Relaxed structures from a DFT study of the etch step *OH + *OH → *O + H2O(g) (H2O forming from OH and a neighbouring OH; once the site has reacted with 2 HBr) on bare MgO(100)

They can include metastable forms, forms that only their symmetry keeps from distorting, and reference structures, such as a clean host or a free molecule. Many lattices were held, and may come from another functional. Learned potentials proposed many of the starting structures, and made any amorphous part.

A slab (2 Br, 48 Mg and 47 O atoms), relaxed in r2SCAN+rVV10 with the first 32 atoms held:
97
Lattice="11.8655 0 0 0 11.8655 0 0 0 20" pbc="T T F"
O 1.46 1.48 6
O 4.43 1.48 6
O 7.4 1.48 6
O 10.36 1.48 6
Mg 2.95 2.96 6.04
Mg 5.91 2.96 6.04
Mg 8.88 2.96 6.04
Mg 11.85 2.96 6.04
O 1.46 4.44 6
O 4.43 4.44 6
O 7.4 4.44 6
O 10.36 4.44 6
Mg 2.95 5.93 6.04
Mg 5.91 5.93 6.04
Mg 8.88 5.93 6.04
Mg 11.85 5.93 6.04
O 1.46 7.41 6
O 4.43 7.41 6
O 7.4 7.41 6
O 10.36 7.41 6
Mg 2.95 8.89 6.04
Mg 5.91 8.89 6.04
Mg 8.88 8.89 6.04
Mg 11.85 8.89 6.04
O 1.46 10.37 6
O 4.43 10.37 6
O 7.4 10.37 6
O 10.36 10.37 6
Mg 2.95 11.86 6.04
Mg 5.91 11.86 6.04
Mg 8.88 11.86 6.04
Mg 11.85 11.86 6.04
Mg 1.477 1.457 7.991
O 2.918 0.027 8.143
O 5.921 0.005 8.099
Mg 7.392 1.475 8.103
Mg 10.359 1.474 8.131
O 5.902 2.959 8.12
O 8.887 2.963 8.115
Mg 1.466 4.448 8.138
Mg 7.393 4.449 8.114
Mg 4.446 4.459 8.115
Mg 10.347 4.464 8.108
O 2.948 5.912 8.114
O 5.917 5.922 8.107
O 8.878 5.927 8.109
O 11.843 5.917 8.114
Mg 1.48 7.431 8.126
Mg 4.425 7.428 8.132
Mg 7.392 7.413 8.108
Mg 10.362 7.413 8.115
O 2.947 8.889 8.111
O 5.928 8.88 8.096
O 8.88 8.887 8.106
O 11.838 8.894 8.11
Mg 1.491 10.373 8.149
Mg 4.424 10.36 8.116
Mg 7.39 10.365 8.109
Mg 10.351 10.356 8.106
O 8.887 11.859 8.11
O 11.861 0.034 8.152
Mg 4.416 1.449 8.16
O 0.012 2.93 8.173
O 2.917 2.93 8.176
O 4.526 10.351 10.115
O 7.398 1.476 10.218
O 10.37 1.479 10.22
Mg 5.937 2.956 10.195
Mg 8.847 2.962 10.186
Mg 11.716 3.094 10.239
O 1.463 4.431 10.223
O 7.397 4.441 10.225
O 4.463 4.468 10.232
O 10.327 4.478 10.231
Mg 5.921 5.941 10.195
Mg 8.87 5.943 10.191
Mg 2.954 5.963 10.195
Mg 11.846 5.966 10.191
O 1.459 7.399 10.22
O 4.444 7.389 10.214
O 7.402 7.407 10.221
O 10.363 7.411 10.222
Mg 5.916 8.887 10.199
Mg 8.87 8.884 10.19
Mg 11.862 8.878 10.199
O 10.32 10.346 10.222
O 1.413 10.42 10.162
O 7.412 10.373 10.212
Mg 11.717 11.724 10.229
Mg 5.938 11.837 10.178
Mg 8.849 11.847 10.183
O 4.411 1.47 10.257
Mg 3.077 3.076 10.25
Mg 2.968 8.867 10.407
Mg 3.091 11.619 10.499
Br 1.419 1.524 11.714
Br 3.078 9.897 12.85

A slab (2 Br, 48 Mg and 47 O atoms), relaxed in r2SCAN+rVV10 with the first 32 atoms held:
97
Lattice="11.8655 0 0 0 11.8655 0 0 0 20" pbc="T T F"
O 1.46 1.48 6
O 4.43 1.48 6
O 7.4 1.48 6
O 10.36 1.48 6
Mg 2.95 2.96 6.04
Mg 5.91 2.96 6.04
Mg 8.88 2.96 6.04
Mg 11.85 2.96 6.04
O 1.46 4.44 6
O 4.43 4.44 6
O 7.4 4.44 6
O 10.36 4.44 6
Mg 2.95 5.93 6.04
Mg 5.91 5.93 6.04
Mg 8.88 5.93 6.04
Mg 11.85 5.93 6.04
O 1.46 7.41 6
O 4.43 7.41 6
O 7.4 7.41 6
O 10.36 7.41 6
Mg 2.95 8.89 6.04
Mg 5.91 8.89 6.04
Mg 8.88 8.89 6.04
Mg 11.85 8.89 6.04
O 1.46 10.37 6
O 4.43 10.37 6
O 7.4 10.37 6
O 10.36 10.37 6
Mg 2.95 11.86 6.04
Mg 5.91 11.86 6.04
Mg 8.88 11.86 6.04
Mg 11.85 11.86 6.04
Mg 4.45 1.49 7.992
Mg 1.456 1.481 8.139
Mg 7.397 1.506 8.148
Mg 10.341 1.492 8.123
O 5.879 2.93 8.142
O 8.881 2.959 8.114
O 11.859 2.961 8.115
Mg 7.41 4.434 8.114
Mg 10.342 4.438 8.126
Mg 1.447 4.457 8.112
O 2.949 5.915 8.119
O 5.901 5.935 8.1
O 8.892 5.941 8.096
O 11.851 5.93 8.108
Mg 1.457 7.405 8.117
Mg 4.433 7.401 8.107
Mg 7.408 7.402 8.112
Mg 10.36 7.403 8.108
O 2.944 8.897 8.113
O 5.911 8.898 8.11
O 8.884 8.892 8.107
O 11.846 8.889 8.109
Mg 1.443 10.357 8.109
Mg 4.432 10.372 8.132
Mg 7.415 10.362 8.105
Mg 10.357 10.375 8.112
O 8.876 11.85 8.109
O 11.856 11.855 8.113
O 2.976 0.024 8.169
O 5.872 0.006 8.151
O 2.977 2.928 8.176
Mg 4.461 4.426 8.16
O 7.42 4.539 10.114
Mg 8.895 0.007 10.197
O 7.353 1.424 10.163
O 1.475 1.473 10.222
O 10.371 1.47 10.22
Mg 11.806 2.966 10.193
O 1.437 4.475 10.232
O 10.381 4.455 10.214
Mg 2.952 5.946 10.195
Mg 5.935 5.95 10.178
Mg 8.886 5.928 10.198
Mg 11.83 5.931 10.194
O 1.467 7.407 10.225
O 4.431 7.409 10.219
O 7.398 7.425 10.213
O 10.366 7.413 10.222
Mg 2.945 8.857 10.186
Mg 5.924 8.861 10.184
Mg 8.889 8.88 10.189
Mg 11.829 8.878 10.191
O 1.428 10.337 10.23
O 7.426 10.332 10.222
O 4.426 10.381 10.218
O 10.361 10.374 10.22
Mg 2.811 11.726 10.239
Mg 6.048 11.73 10.229
Mg 11.804 11.859 10.19
Mg 2.828 3.089 10.25
O 4.436 4.421 10.259
Mg 8.902 2.98 10.4
Mg 6.154 3.105 10.515
Br 4.378 1.425 11.715
Br 7.838 3.091 12.85

A slab (2 Br, 48 Mg and 47 O atoms), relaxed in r2SCAN+rVV10 with the first 32 atoms held:
97
Lattice="11.8655 0 0 0 11.8655 0 0 0 20" pbc="T T F"
O 1.464 1.476 6
O 4.431 1.476 6
O 7.397 1.476 6
O 10.364 1.476 6
Mg 2.948 2.96 6.04
Mg 5.915 2.96 6.04
Mg 8.881 2.96 6.04
Mg 11.847 2.96 6.04
O 1.464 4.442 6
O 4.431 4.442 6
O 7.397 4.442 6
O 10.364 4.442 6
Mg 2.948 5.926 6.04
Mg 5.915 5.926 6.04
Mg 8.881 5.926 6.04
Mg 11.847 5.926 6.04
O 1.464 7.408 6
O 4.431 7.408 6
O 7.397 7.408 6
O 10.364 7.408 6
Mg 2.948 8.892 6.04
Mg 5.915 8.892 6.04
Mg 8.881 8.892 6.04
Mg 11.847 8.892 6.04
O 1.464 10.375 6
O 4.431 10.375 6
O 7.397 10.375 6
O 10.364 10.375 6
Mg 2.948 11.859 6.04
Mg 5.915 11.859 6.04
Mg 8.881 11.859 6.04
Mg 11.847 11.859 6.04
Mg 4.431 1.476 7.982
O 8.864 0 8.106
O 11.857 0.001 8.109
Mg 1.457 1.469 8.14
Mg 7.406 1.474 8.136
Mg 10.368 1.466 8.111
O 8.872 2.96 8.114
O 11.855 2.96 8.114
Mg 1.441 4.468 8.113
Mg 4.429 4.452 8.136
Mg 7.42 4.464 8.109
Mg 10.367 4.458 8.117
O 2.953 5.912 8.11
O 5.915 5.917 8.115
O 8.876 5.92 8.101
O 11.846 5.918 8.103
Mg 1.437 7.427 8.13
Mg 4.424 7.413 8.111
Mg 7.414 7.414 8.118
Mg 10.381 7.425 8.123
O 2.957 8.899 8.11
O 5.914 8.9 8.114
O 8.874 8.888 8.101
O 11.845 8.886 8.084
Mg 1.424 10.334 8.124
Mg 10.382 10.347 8.124
Mg 4.425 10.369 8.139
Mg 7.426 10.351 8.113
O 2.989 0.034 8.166
O 5.884 0.027 8.17
O 2.982 2.93 8.17
O 5.883 2.929 8.17
O 1.489 1.482 10.226
O 7.379 1.478 10.225
O 10.365 1.479 10.219
Mg 8.919 2.964 10.19
Mg 11.818 2.962 10.192
Mg 2.811 3.093 10.24
Mg 6.05 3.093 10.239
O 4.434 4.423 10.227
O 10.364 4.434 10.219
O 1.429 4.473 10.228
O 7.432 4.476 10.229
Mg 8.901 5.944 10.194
Mg 2.935 5.963 10.19
Mg 5.922 5.963 10.19
Mg 11.833 5.962 10.216
O 1.484 7.387 10.186
O 4.435 7.409 10.22
O 7.392 7.407 10.219
O 10.344 7.383 10.172
Mg 2.912 8.861 10.208
Mg 5.923 8.862 10.192
Mg 8.926 8.88 10.226
O 7.429 10.338 10.227
O 1.447 10.353 10.179
O 4.438 10.398 10.225
O 10.34 10.397 10.161
Mg 2.814 11.724 10.239
Mg 6.051 11.72 10.239
Mg 8.921 11.842 10.189
Mg 11.813 11.817 10.216
Mg 11.828 8.88 10.479
Br 4.438 1.482 11.699
Br 11.687 8.968 13.002
